Relaxed structures from a DFT study of 2,2,6,6-tetramethyl-3,5-heptanedione (enol) adsorbed on TiN(111), with a full layer of O in the places of the next N, and H on one O in three

They can include metastable forms and reference structures, such as a clean host or a free molecule. Learned potentials proposed many of the starting structures, and made any amorphous part.

A slab (C11H27N63O44Ti84), relaxed in r2SCAN+rVV10 with the first 84 atoms held:
229
Lattice="13.6884 0 0 -6.8442 11.8545 0 0 0 34" pbc="T T F"
O 4.563 0 5
O 1.629 0.565 5
O 12.385 1.129 5
O 9.452 1.694 5
O 6.518 2.258 5
O 3.585 2.822 5
O 0.652 3.387 5
O -2.281 3.951 5
O 8.474 4.516 5
O 5.541 5.08 5
O 2.607 5.645 5
O -0.326 6.21 5
O -3.259 6.774 5
O 7.496 7.338 5
O 4.563 7.903 5
O 1.63 8.467 5
O -1.304 9.032 5
O -4.237 9.597 5
O 6.518 10.161 5
O 3.585 10.726 5
O 0.652 11.29 5
Ti 9.126 0 5.95
Ti 6.192 0.565 5.95
Ti 3.259 1.129 5.95
Ti 0.326 1.694 5.95
Ti 11.081 2.258 5.95
Ti 8.148 2.822 5.95
Ti 5.215 3.387 5.95
Ti 2.281 3.951 5.95
Ti -0.652 4.516 5.95
Ti 10.103 5.08 5.95
Ti 7.17 5.645 5.95
Ti 4.237 6.21 5.95
Ti 1.304 6.774 5.95
Ti -1.63 7.338 5.95
Ti -4.563 7.903 5.95
Ti 6.192 8.467 5.95
Ti 3.259 9.032 5.95
Ti 0.326 9.597 5.95
Ti -2.607 10.161 5.95
Ti -5.541 10.726 5.95
Ti 5.215 11.29 5.95
N 0 0 7.17
N 10.755 0.565 7.17
N 7.822 1.129 7.17
N 4.889 1.694 7.17
N 1.956 2.258 7.17
N -0.978 2.822 7.17
N 9.777 3.387 7.17
N 6.844 3.951 7.17
N 3.911 4.516 7.17
N 0.978 5.08 7.17
N -1.956 5.645 7.17
N 8.8 6.21 7.17
N 5.867 6.774 7.17
N 2.933 7.338 7.17
N 0 7.903 7.17
N -2.933 8.467 7.17
N 7.822 9.032 7.17
N 4.889 9.597 7.17
N 1.956 10.161 7.17
N -0.978 10.726 7.17
N -3.911 11.29 7.17
Ti 4.563 0 8.389
Ti 1.629 0.565 8.389
Ti 12.385 1.129 8.389
Ti 9.452 1.694 8.389
Ti 6.518 2.258 8.389
Ti 3.585 2.822 8.389
Ti 0.652 3.387 8.389
Ti -2.281 3.951 8.389
Ti 8.474 4.516 8.389
Ti 5.541 5.08 8.389
Ti 2.607 5.645 8.389
Ti -0.326 6.21 8.389
Ti -3.259 6.774 8.389
Ti 7.496 7.338 8.389
Ti 4.563 7.903 8.389
Ti 1.63 8.467 8.389
Ti -1.304 9.032 8.389
Ti -4.237 9.597 8.389
Ti 6.518 10.161 8.389
Ti 3.585 10.726 8.389
Ti 0.652 11.29 8.389
N 9.124 0.003 9.613
N 6.199 0.565 9.614
N 3.261 1.125 9.613
N 0.324 1.694 9.614
N 11.088 2.257 9.615
N 8.15 2.818 9.613
N 5.215 3.387 9.613
N 2.289 3.95 9.612
N -0.651 4.511 9.611
N 10.103 5.081 9.613
N 7.178 5.644 9.612
N 4.24 6.204 9.609
N 1.301 6.775 9.61
N -1.624 7.338 9.612
N -4.56 7.899 9.613
N 6.192 8.47 9.611
N 3.266 9.034 9.611
N 0.327 9.593 9.611
N -2.608 10.163 9.614
N -5.534 10.727 9.614
N 5.217 11.287 9.613
Ti 10.76 0.562 10.838
Ti 4.894 1.691 10.838
Ti 1.958 2.257 10.837
Ti 9.783 3.384 10.835
Ti 6.849 3.948 10.836
Ti 3.917 4.513 10.849
Ti 0.982 5.075 10.83
Ti -1.952 5.644 10.836
Ti 5.875 6.769 10.828
Ti 2.939 7.335 10.823
Ti 0.003 7.902 10.848
Ti -2.926 8.464 10.836
Ti 7.827 9.03 10.835
Ti 1.961 10.159 10.831
Ti -0.972 10.725 10.837
Ti -6.84 11.85 10.839
Ti 7.828 1.129 10.853
Ti -0.973 2.822 10.851
Ti 8.805 6.207 10.85
Ti 4.894 9.598 10.851
Ti -3.905 11.29 10.851
N 1.643 0.554 12.07
N 12.389 1.133 12.076
N 9.443 1.688 12.071
N 6.531 2.249 12.072
N 3.593 2.833 12.07
N 0.644 3.38 12.065
N -2.269 3.939 12.068
N 8.482 4.526 12.069
N 5.533 5.073 12.065
N 2.621 5.634 12.057
N -0.322 6.22 12.064
N -3.263 6.769 12.07
N 7.509 7.33 12.064
N 4.569 7.91 12.055
N 1.623 8.464 12.057
N -1.289 9.02 12.07
N -4.23 9.607 12.068
N 6.508 10.158 12.069
N 3.6 10.718 12.068
N 0.658 11.3 12.07
N -2.29 11.85 12.07
Ti 0.391 1.641 13.25
Ti 2.211 3.925 13.245
Ti -0.631 4.589 13.241
Ti 10.17 5.028 13.248
Ti 7.097 5.622 13.243
Ti 4.255 6.287 13.24
Ti 1.366 6.725 13.23
Ti -4.542 7.978 13.247
Ti 6.248 8.424 13.24
Ti 3.195 9.008 13.239
Ti -2.541 10.108 13.249
Ti 6.117 0.537 13.253
Ti 3.277 1.209 13.254
Ti 11.005 2.228 13.254
Ti 8.166 2.903 13.254
Ti 5.28 3.336 13.257
Ti -1.699 7.313 13.266
Ti 0.343 9.669 13.254
Ti -5.616 10.697 13.252
Ti 5.231 11.356 13.277
Ti 2.344 11.794 13.251
O 2.94 7.33 14.247
O 10.758 0.562 14.273
O 4.896 1.692 14.273
O 1.96 2.261 14.274
O 9.785 3.386 14.272
O 6.85 3.956 14.274
O 0.987 5.085 14.266
O -1.946 5.639 14.27
O 5.867 6.774 14.266
O -2.928 8.465 14.271
O 7.832 9.026 14.26
O 1.965 10.146 14.27
O -0.969 10.722 14.269
O -6.834 11.853 14.273
O 7.828 1.125 14.384
O -0.971 2.822 14.386
O 3.912 4.526 14.386
O 8.802 6.208 14.385
O 0.023 7.9 14.377
O 4.887 9.574 14.379
O -3.906 11.287 14.383
H 7.833 1.115 15.346
H -0.974 2.816 15.348
H 3.889 4.591 15.348
H 8.801 6.203 15.347
H 0.189 7.884 15.333
H 4.761 9.401 15.337
H -3.906 11.28 15.345
H -0.39 5.846 16.183
H 6.792 8.364 16.232
H 1.421 4.064 16.422
H 6.369 5.814 16.374
H 2.447 8.261 16.568
O 3.988 8.525 16.739
O 1.612 7.72 16.792
C -0.378 5.972 17.265
C 2.053 6.61 17.349
C 4.346 7.459 17.301
C 6.659 8.43 17.311
C 1.366 4.201 17.503
C 6.366 5.95 17.457
H -0.695 6.988 17.508
H 6.249 9.413 17.546
C 3.4 6.42 17.556
H -1.116 5.285 17.685
H 7.396 5.9 17.821
C 5.768 7.311 17.838
H 7.647 8.355 17.772
H 0.598 3.532 17.898
H 2.316 3.898 17.946
H 5.828 5.115 17.909
C 0.995 5.649 17.853
H 3.722 5.524 18.065
C 0.942 5.813 19.385
C 5.668 7.42 19.372
H 0.703 6.843 19.659
H 5.236 8.378 19.667
H 0.165 5.162 19.79
H 1.893 5.545 19.846
H 5.057 6.622 19.796
H 6.67 7.35 19.802

A slab (C11H27N63O44Ti84), relaxed in r2SCAN+rVV10 with the first 84 atoms held:
229
Lattice="13.6884 0 0 -6.8442 11.8545 0 0 0 34" pbc="T T F"
O 4.563 0 5
O 1.629 0.565 5
O 12.385 1.129 5
O 9.452 1.694 5
O 6.518 2.258 5
O 3.585 2.822 5
O 0.652 3.387 5
O -2.281 3.951 5
O 8.474 4.516 5
O 5.541 5.08 5
O 2.607 5.645 5
O -0.326 6.21 5
O -3.259 6.774 5
O 7.496 7.338 5
O 4.563 7.903 5
O 1.63 8.467 5
O -1.304 9.032 5
O -4.237 9.597 5
O 6.518 10.161 5
O 3.585 10.726 5
O 0.652 11.29 5
Ti 9.126 0 5.95
Ti 6.192 0.565 5.95
Ti 3.259 1.129 5.95
Ti 0.326 1.694 5.95
Ti 11.081 2.258 5.95
Ti 8.148 2.822 5.95
Ti 5.215 3.387 5.95
Ti 2.281 3.951 5.95
Ti -0.652 4.516 5.95
Ti 10.103 5.08 5.95
Ti 7.17 5.645 5.95
Ti 4.237 6.21 5.95
Ti 1.304 6.774 5.95
Ti -1.63 7.338 5.95
Ti -4.563 7.903 5.95
Ti 6.192 8.467 5.95
Ti 3.259 9.032 5.95
Ti 0.326 9.597 5.95
Ti -2.607 10.161 5.95
Ti -5.541 10.726 5.95
Ti 5.215 11.29 5.95
N 0 0 7.17
N 10.755 0.565 7.17
N 7.822 1.129 7.17
N 4.889 1.694 7.17
N 1.956 2.258 7.17
N -0.978 2.822 7.17
N 9.777 3.387 7.17
N 6.844 3.951 7.17
N 3.911 4.516 7.17
N 0.978 5.08 7.17
N -1.956 5.645 7.17
N 8.8 6.21 7.17
N 5.867 6.774 7.17
N 2.933 7.338 7.17
N 0 7.903 7.17
N -2.933 8.467 7.17
N 7.822 9.032 7.17
N 4.889 9.597 7.17
N 1.956 10.161 7.17
N -0.978 10.726 7.17
N -3.911 11.29 7.17
Ti 4.563 0 8.389
Ti 1.629 0.565 8.389
Ti 12.385 1.129 8.389
Ti 9.452 1.694 8.389
Ti 6.518 2.258 8.389
Ti 3.585 2.822 8.389
Ti 0.652 3.387 8.389
Ti -2.281 3.951 8.389
Ti 8.474 4.516 8.389
Ti 5.541 5.08 8.389
Ti 2.607 5.645 8.389
Ti -0.326 6.21 8.389
Ti -3.259 6.774 8.389
Ti 7.496 7.338 8.389
Ti 4.563 7.903 8.389
Ti 1.63 8.467 8.389
Ti -1.304 9.032 8.389
Ti -4.237 9.597 8.389
Ti 6.518 10.161 8.389
Ti 3.585 10.726 8.389
Ti 0.652 11.29 8.389
N 9.125 0.003 9.611
N 6.2 0.565 9.611
N 3.261 1.125 9.612
N 0.324 1.695 9.614
N 11.088 2.26 9.614
N 8.151 2.82 9.613
N 5.214 3.388 9.613
N 2.288 3.952 9.613
N -0.65 4.512 9.613
N 10.102 5.082 9.615
N 7.178 5.644 9.615
N 4.24 6.205 9.611
N 1.302 6.775 9.612
N -1.624 7.338 9.613
N 9.127 7.898 9.614
N 6.193 8.468 9.613
N 3.267 9.031 9.61
N 0.326 9.591 9.609
N -2.61 10.162 9.612
N -5.535 10.725 9.613
N 5.217 11.286 9.611
Ti 10.761 0.564 10.831
Ti 4.894 1.689 10.834
Ti 1.959 2.257 10.835
Ti 9.782 3.383 10.838
Ti 6.851 3.948 10.839
Ti 0.984 5.077 10.837
Ti -1.952 5.645 10.838
Ti 5.873 6.771 10.835
Ti 2.938 7.335 10.83
Ti 0.004 7.901 10.849
Ti -2.929 8.463 10.836
Ti 7.826 9.029 10.839
Ti 4.896 9.595 10.848
Ti 1.96 10.156 10.823
Ti -0.976 10.723 10.828
Ti -3.907 11.288 10.85
Ti -6.839 11.851 10.837
Ti 7.828 1.13 10.851
Ti -0.974 2.823 10.853
Ti 3.917 4.516 10.851
Ti 8.806 6.209 10.852
N 1.643 0.554 12.068
N 12.39 1.139 12.069
N 9.443 1.691 12.068
N 6.535 2.249 12.069
N 3.591 2.833 12.067
N 0.643 3.382 12.069
N -2.268 3.94 12.072
N 8.479 4.52 12.076
N 5.534 5.074 12.067
N 2.619 5.634 12.066
N -0.321 6.22 12.07
N -3.266 6.768 12.072
N 7.507 7.33 12.073
N 4.572 7.913 12.064
N 1.621 8.461 12.058
N -1.291 9.02 12.065
N -4.232 9.607 12.069
N 6.509 10.154 12.07
N 3.598 10.717 12.058
N 0.657 11.297 12.056
N -2.288 11.85 12.063
Ti 6.131 0.542 13.244
Ti 3.276 1.205 13.248
Ti 0.39 1.641 13.248
Ti 5.28 3.333 13.247
Ti 4.253 6.285 13.241
Ti 1.366 6.723 13.242
Ti 3.189 9.007 13.234
Ti 0.346 9.673 13.24
Ti -2.542 10.112 13.239
Ti 2.339 11.808 13.236
Ti 11.006 2.223 13.255
Ti 8.164 2.888 13.278
Ti 2.206 3.924 13.254
Ti -0.632 4.595 13.254
Ti 10.168 5.024 13.251
Ti 7.095 5.617 13.252
Ti -1.704 7.312 13.261
Ti -4.542 7.981 13.253
Ti 6.255 8.419 13.263
Ti -5.615 10.698 13.254
Ti 5.233 11.362 13.253
O 1.961 10.153 14.248
O 10.756 0.551 14.27
O 4.893 1.689 14.26
O 1.963 2.254 14.27
O 9.788 3.383 14.273
O 6.847 3.95 14.273
O 0.989 5.082 14.274
O -1.948 5.642 14.274
O 5.87 6.769 14.269
O 2.94 7.342 14.267
O -2.923 8.471 14.274
O 7.83 9.029 14.273
O -0.965 10.722 14.265
O -6.839 11.853 14.268
O 7.826 1.103 14.38
O -0.973 2.818 14.384
O 3.917 4.516 14.384
O 8.805 6.206 14.385
O 0.014 7.91 14.386
O 4.878 9.601 14.376
O -3.901 11.287 14.385
H 7.871 0.892 15.337
H -0.976 2.81 15.346
H 3.927 4.508 15.346
H 8.805 6.2 15.347
H 0.066 7.96 15.349
H 4.721 9.652 15.332
H -3.9 11.28 15.348
H 5.568 0.596 16.224
H 4.529 7.553 16.165
H -1.775 9.916 16.357
H 2.201 6.544 16.465
H 2.754 10.839 16.571
O 1.4 11.627 16.744
O 3.346 10.039 16.793
C 4.586 7.691 17.244
C 5.701 0.609 17.305
C 0.693 10.752 17.303
C 2.544 9.154 17.353
C -1.726 10.035 17.44
C 2.333 6.66 17.543
H 5.249 8.531 17.46
H 6.422 1.39 17.551
C 1.216 9.448 17.561
H 5.041 6.793 17.666
H 4.743 0.877 17.757
H -2.712 10.339 17.803
C -0.697 11.104 17.832
H 2.829 5.766 17.929
C 3.201 7.886 17.858
H -1.509 9.063 17.886
H 1.351 6.713 18.015
H 0.602 8.722 18.07
C 3.343 8.043 19.386
C -0.578 11.168 19.367
H 3.941 8.922 19.633
H 7.001 0.062 19.671
H 3.845 7.162 19.793
H -0.286 10.206 19.791
H -1.546 11.449 19.79
H 2.369 8.141 19.868

A slab (C11H27N63O44Ti84), relaxed in r2SCAN+rVV10 with the first 84 atoms held:
229
Lattice="13.6884 0 0 -6.8442 11.8545 0 0 0 34" pbc="T T F"
O 4.563 0 5
O 1.629 0.565 5
O 12.385 1.129 5
O 9.452 1.694 5
O 6.518 2.258 5
O 3.585 2.822 5
O 0.652 3.387 5
O -2.281 3.951 5
O 8.474 4.516 5
O 5.541 5.08 5
O 2.607 5.645 5
O -0.326 6.21 5
O -3.259 6.774 5
O 7.496 7.338 5
O 4.563 7.903 5
O 1.63 8.467 5
O -1.304 9.032 5
O -4.237 9.597 5
O 6.518 10.161 5
O 3.585 10.726 5
O 0.652 11.29 5
Ti 9.126 0 5.95
Ti 6.192 0.565 5.95
Ti 3.259 1.129 5.95
Ti 0.326 1.694 5.95
Ti 11.081 2.258 5.95
Ti 8.148 2.822 5.95
Ti 5.215 3.387 5.95
Ti 2.281 3.951 5.95
Ti -0.652 4.516 5.95
Ti 10.103 5.08 5.95
Ti 7.17 5.645 5.95
Ti 4.237 6.21 5.95
Ti 1.304 6.774 5.95
Ti -1.63 7.338 5.95
Ti -4.563 7.903 5.95
Ti 6.192 8.467 5.95
Ti 3.259 9.032 5.95
Ti 0.326 9.597 5.95
Ti -2.607 10.161 5.95
Ti -5.541 10.726 5.95
Ti 5.215 11.29 5.95
N 0 0 7.17
N 10.755 0.565 7.17
N 7.822 1.129 7.17
N 4.889 1.694 7.17
N 1.956 2.258 7.17
N -0.978 2.822 7.17
N 9.777 3.387 7.17
N 6.844 3.951 7.17
N 3.911 4.516 7.17
N 0.978 5.08 7.17
N -1.956 5.645 7.17
N 8.8 6.21 7.17
N 5.867 6.774 7.17
N 2.933 7.338 7.17
N 0 7.903 7.17
N -2.933 8.467 7.17
N 7.822 9.032 7.17
N 4.889 9.597 7.17
N 1.956 10.161 7.17
N -0.978 10.726 7.17
N -3.911 11.29 7.17
Ti 4.563 0 8.389
Ti 1.629 0.565 8.389
Ti 12.385 1.129 8.389
Ti 9.452 1.694 8.389
Ti 6.518 2.258 8.389
Ti 3.585 2.822 8.389
Ti 0.652 3.387 8.389
Ti -2.281 3.951 8.389
Ti 8.474 4.516 8.389
Ti 5.541 5.08 8.389
Ti 2.607 5.645 8.389
Ti -0.326 6.21 8.389
Ti -3.259 6.774 8.389
Ti 7.496 7.338 8.389
Ti 4.563 7.903 8.389
Ti 1.63 8.467 8.389
Ti -1.304 9.032 8.389
Ti -4.237 9.597 8.389
Ti 6.518 10.161 8.389
Ti 3.585 10.726 8.389
Ti 0.652 11.29 8.389
N 9.124 0 9.614
N 6.199 0.564 9.615
N 3.262 1.124 9.613
N 0.326 1.694 9.613
N 11.088 2.257 9.612
N 8.149 2.817 9.611
N 5.214 3.388 9.613
N 2.289 3.95 9.612
N -0.649 4.51 9.609
N 10.101 5.081 9.61
N 7.176 5.645 9.612
N 4.24 6.205 9.613
N 1.303 6.776 9.611
N -1.623 7.34 9.611
N -4.561 7.9 9.611
N 6.192 8.469 9.614
N 3.266 9.033 9.614
N 0.328 9.594 9.613
N -2.609 10.164 9.613
N -5.534 10.727 9.614
N 5.217 11.286 9.613
Ti 10.758 0.563 10.837
Ti 4.894 1.69 10.835
Ti 1.96 2.255 10.836
Ti -0.971 2.82 10.849
Ti 9.782 3.381 10.83
Ti 6.848 3.95 10.836
Ti 3.917 4.513 10.85
Ti 0.986 5.076 10.828
Ti -1.95 5.641 10.823
Ti 8.803 6.209 10.848
Ti 5.874 6.771 10.836
Ti 2.938 7.336 10.835
Ti -2.928 8.466 10.831
Ti 7.827 9.031 10.837
Ti 1.96 10.156 10.839
Ti -0.973 10.723 10.838
Ti -6.839 11.852 10.838
Ti 7.827 1.128 10.851
Ti 0.005 7.904 10.851
Ti 4.894 9.597 10.852
Ti -3.905 11.29 10.853
N 1.642 0.556 12.072
N 12.393 1.14 12.07
N 9.444 1.686 12.066
N 6.53 2.245 12.068
N 3.593 2.832 12.068
N 0.644 3.38 12.065
N -2.268 3.94 12.058
N 8.477 4.526 12.064
N 5.537 5.076 12.07
N 2.621 5.636 12.064
N -0.32 6.217 12.056
N -3.266 6.77 12.057
N 7.51 7.326 12.07
N 4.57 7.913 12.068
N 1.619 8.465 12.069
N -1.288 9.024 12.069
N -4.23 9.606 12.07
N 6.51 10.156 12.07
N 3.599 10.715 12.07
N 0.656 11.294 12.076
N -2.29 11.848 12.071
Ti 11.01 2.231 13.245
Ti 8.169 2.896 13.241
Ti 5.281 3.334 13.248
Ti 2.208 3.928 13.242
Ti -0.634 4.593 13.24
Ti 10.165 5.031 13.23
Ti 4.257 6.285 13.248
Ti 1.359 6.73 13.24
Ti -1.694 7.315 13.239
Ti 6.258 8.414 13.249
Ti 2.346 11.802 13.25
Ti 6.116 0.534 13.254
Ti 3.277 1.209 13.254
Ti 0.391 1.642 13.257
Ti 7.101 5.619 13.265
Ti -4.546 7.975 13.253
Ti 3.183 9.004 13.253
Ti 0.342 9.662 13.277
Ti -2.545 10.101 13.251
Ti -5.616 10.698 13.254
Ti 5.232 11.37 13.254
O -1.949 5.636 14.247
O 10.76 0.567 14.274
O 4.896 1.692 14.272
O 1.962 2.262 14.274
O 9.787 3.392 14.267
O 6.853 3.945 14.269
O 0.978 5.08 14.266
O 5.871 6.771 14.271
O 2.943 7.332 14.26
O -2.924 8.453 14.27
O 7.831 9.029 14.269
O 1.966 10.159 14.273
O -0.975 10.723 14.273
O -6.838 11.853 14.274
O 7.828 1.128 14.386
O -0.977 2.832 14.386
O 3.913 4.514 14.385
O 8.823 6.207 14.376
O -0.002 7.879 14.38
O 4.894 9.593 14.383
O -3.905 11.286 14.384
H 7.825 1.122 15.348
H -1.003 2.898 15.348
H 3.911 4.509 15.347
H 8.989 6.193 15.332
H -0.123 7.7 15.337
H 4.894 9.586 15.345
H -3.9 11.276 15.346
H 8.378 4.175 16.172
H 1.901 6.587 16.225
H 10.169 2.371 16.436
H 1.437 4.044 16.362
H -2.441 6.562 16.57
O -0.896 6.8 16.742
O -3.285 6.033 16.791
C 8.386 4.311 17.253
C 10.826 4.915 17.347
C -0.556 5.726 17.299
C 1.777 6.651 17.306
C 1.434 4.177 17.445
C 10.102 2.517 17.516
H 8.083 5.334 17.485
H 1.389 7.641 17.548
C -1.519 4.702 17.553
H 7.636 3.639 17.674
H 2.463 4.103 17.809
C 0.865 5.548 17.832
H 2.765 6.552 17.762
H 9.317 1.864 17.906
H 0.879 3.351 17.894
C 9.751 3.973 17.851
H 11.041 2.201 17.974
H -1.213 3.8 18.06
C 9.691 4.152 19.381
C 0.772 5.655 19.366
H 9.465 5.187 19.645
H 0.359 6.62 19.666
H 8.901 3.516 19.787
H 0.146 4.867 19.79
H 1.773 5.564 19.794
H 10.635 3.874 19.852

A slab (C11H27N63O44Ti84), relaxed in r2SCAN+rVV10 with the first 84 atoms held:
229
Lattice="13.6884 0 0 -6.8442 11.8545 0 0 0 34" pbc="T T F"
O 4.563 0 5
O 1.629 0.565 5
O 12.385 1.129 5
O 9.452 1.694 5
O 6.518 2.258 5
O 3.585 2.822 5
O 0.652 3.387 5
O -2.281 3.951 5
O 8.474 4.516 5
O 5.541 5.08 5
O 2.607 5.645 5
O -0.326 6.21 5
O -3.259 6.774 5
O 7.496 7.338 5
O 4.563 7.903 5
O 1.63 8.467 5
O -1.304 9.032 5
O -4.237 9.597 5
O 6.518 10.161 5
O 3.585 10.726 5
O 0.652 11.29 5
Ti 9.126 0 5.95
Ti 6.192 0.565 5.95
Ti 3.259 1.129 5.95
Ti 0.326 1.694 5.95
Ti 11.081 2.258 5.95
Ti 8.148 2.822 5.95
Ti 5.215 3.387 5.95
Ti 2.281 3.951 5.95
Ti -0.652 4.516 5.95
Ti 10.103 5.08 5.95
Ti 7.17 5.645 5.95
Ti 4.237 6.21 5.95
Ti 1.304 6.774 5.95
Ti -1.63 7.338 5.95
Ti -4.563 7.903 5.95
Ti 6.192 8.467 5.95
Ti 3.259 9.032 5.95
Ti 0.326 9.597 5.95
Ti -2.607 10.161 5.95
Ti -5.541 10.726 5.95
Ti 5.215 11.29 5.95
N 0 0 7.17
N 10.755 0.565 7.17
N 7.822 1.129 7.17
N 4.889 1.694 7.17
N 1.956 2.258 7.17
N -0.978 2.822 7.17
N 9.777 3.387 7.17
N 6.844 3.951 7.17
N 3.911 4.516 7.17
N 0.978 5.08 7.17
N -1.956 5.645 7.17
N 8.8 6.21 7.17
N 5.867 6.774 7.17
N 2.933 7.338 7.17
N 0 7.903 7.17
N -2.933 8.467 7.17
N 7.822 9.032 7.17
N 4.889 9.597 7.17
N 1.956 10.161 7.17
N -0.978 10.726 7.17
N -3.911 11.29 7.17
Ti 4.563 0 8.389
Ti 1.629 0.565 8.389
Ti 12.385 1.129 8.389
Ti 9.452 1.694 8.389
Ti 6.518 2.258 8.389
Ti 3.585 2.822 8.389
Ti 0.652 3.387 8.389
Ti -2.281 3.951 8.389
Ti 8.474 4.516 8.389
Ti 5.541 5.08 8.389
Ti 2.607 5.645 8.389
Ti -0.326 6.21 8.389
Ti -3.259 6.774 8.389
Ti 7.496 7.338 8.389
Ti 4.563 7.903 8.389
Ti 1.63 8.467 8.389
Ti -1.304 9.032 8.389
Ti -4.237 9.597 8.389
Ti 6.518 10.161 8.389
Ti 3.585 10.726 8.389
Ti 0.652 11.29 8.389
N 9.126 0.002 9.612
N 6.2 0.566 9.611
N 3.26 1.125 9.611
N 0.325 1.695 9.614
N 11.088 2.258 9.614
N 8.15 2.82 9.612
N 5.213 3.39 9.612
N 2.288 3.953 9.614
N -0.649 4.512 9.613
N 10.102 5.081 9.613
N 7.177 5.645 9.613
N 4.238 6.206 9.614
N 1.304 6.775 9.613
N -1.622 7.338 9.612
N 9.126 7.898 9.611
N 6.191 8.469 9.613
N 3.267 9.031 9.614
N 0.329 9.592 9.61
N -2.61 10.162 9.61
N -5.535 10.726 9.613
N 5.217 11.286 9.614
Ti 10.76 0.562 10.837
Ti 7.829 1.13 10.848
Ti 4.893 1.693 10.83
Ti 1.961 2.258 10.837
Ti 9.783 3.382 10.836
Ti 6.849 3.95 10.836
Ti 0.983 5.079 10.839
Ti -1.952 5.644 10.835
Ti 5.872 6.77 10.835
Ti 2.937 7.337 10.838
Ti -2.93 8.463 10.828
Ti 7.825 9.031 10.836
Ti 1.963 10.157 10.831
Ti -0.975 10.724 10.823
Ti -3.908 11.289 10.849
Ti -6.837 11.851 10.838
Ti -0.971 2.821 10.852
Ti 3.917 4.515 10.851
Ti 8.804 6.209 10.85
Ti 0.007 7.901 10.851
Ti 4.895 9.594 10.853
N 1.643 0.552 12.07
N 12.392 1.139 12.07
N 9.442 1.688 12.069
N 6.534 2.249 12.063
N 3.59 2.833 12.067
N 0.644 3.381 12.07
N -2.268 3.94 12.068
N 8.479 4.522 12.071
N 5.532 5.077 12.067
N 2.616 5.639 12.076
N -0.316 6.22 12.07
N -3.266 6.768 12.063
N 7.509 7.327 12.068
N 4.569 7.914 12.072
N 1.623 8.459 12.068
N -1.293 9.023 12.055
N -4.232 9.607 12.065
N 6.513 10.156 12.071
N 3.598 10.714 12.069
N 0.659 11.298 12.058
N -2.29 11.849 12.057
Ti 6.124 0.537 13.234
Ti 3.278 1.202 13.245
Ti 5.276 3.333 13.238
Ti 10.167 5.026 13.245
Ti -1.691 7.314 13.243
Ti -4.54 7.976 13.241
Ti 0.343 9.663 13.238
Ti -2.541 10.109 13.237
Ti 2.344 11.805 13.249
Ti 0.394 1.64 13.251
Ti 11.006 2.229 13.253
Ti 8.167 2.893 13.263
Ti 2.208 3.923 13.254
Ti -0.633 4.594 13.252
Ti 7.095 5.616 13.252
Ti 4.255 6.289 13.253
Ti 1.36 6.728 13.275
Ti 6.261 8.413 13.25
Ti 3.18 9.009 13.255
Ti -5.614 10.696 13.262
Ti 5.235 11.366 13.252
O -0.975 10.725 14.248
O 10.761 0.559 14.268
O 4.902 1.685 14.268
O 1.969 2.253 14.274
O 9.786 3.386 14.271
O 6.848 3.948 14.268
O 0.984 5.074 14.273
O -1.952 5.641 14.261
O 5.875 6.77 14.272
O 2.943 7.338 14.273
O -2.921 8.47 14.265
O 7.835 9.025 14.273
O 1.952 10.162 14.27
O -6.836 11.852 14.273
O 7.821 1.108 14.375
O -0.972 2.819 14.383
O 3.919 4.51 14.386
O 8.809 6.208 14.384
O -0.009 7.917 14.381
O 4.894 9.593 14.384
O -3.891 11.284 14.386
H 7.734 0.962 15.33
H -0.972 2.819 15.346
H 3.919 4.512 15.348
H 8.811 6.209 15.347
H -0.105 8.107 15.338
H 4.888 9.59 15.346
H -3.817 11.273 15.348
H 6.332 2.52 16.16
H -2.131 6.95 16.219
H -4.067 8.659 16.348
H 3.874 1.892 16.471
H 0.09 10.679 16.571
O -0.503 9.231 16.746
O 0.072 11.675 16.79
C 6.47 2.439 17.237
C 5.741 0.035 17.349
C -2.019 7.02 17.3
C -1.6 9.495 17.3
H 7.508 2.173 17.444
C -3.957 8.596 17.432
C 4.057 1.886 17.547
H -0.973 6.836 17.548
C -1.979 10.849 17.556
H 6.289 3.427 17.666
H -2.62 6.225 17.751
H 9.132 7.756 17.794
C -2.491 8.371 17.826
C 5.492 1.441 17.856
H 3.91 2.899 17.93
H -4.376 9.501 17.877
H 3.312 1.25 18.028
H -2.909 11.052 18.062
C 5.707 1.402 19.382
C -2.361 8.392 19.362
H 6.717 1.068 19.625
H -1.324 8.242 19.668
H 5.57 2.406 19.79
H -2.962 7.583 19.784
H -2.712 9.334 19.786
H 4.996 0.731 19.866
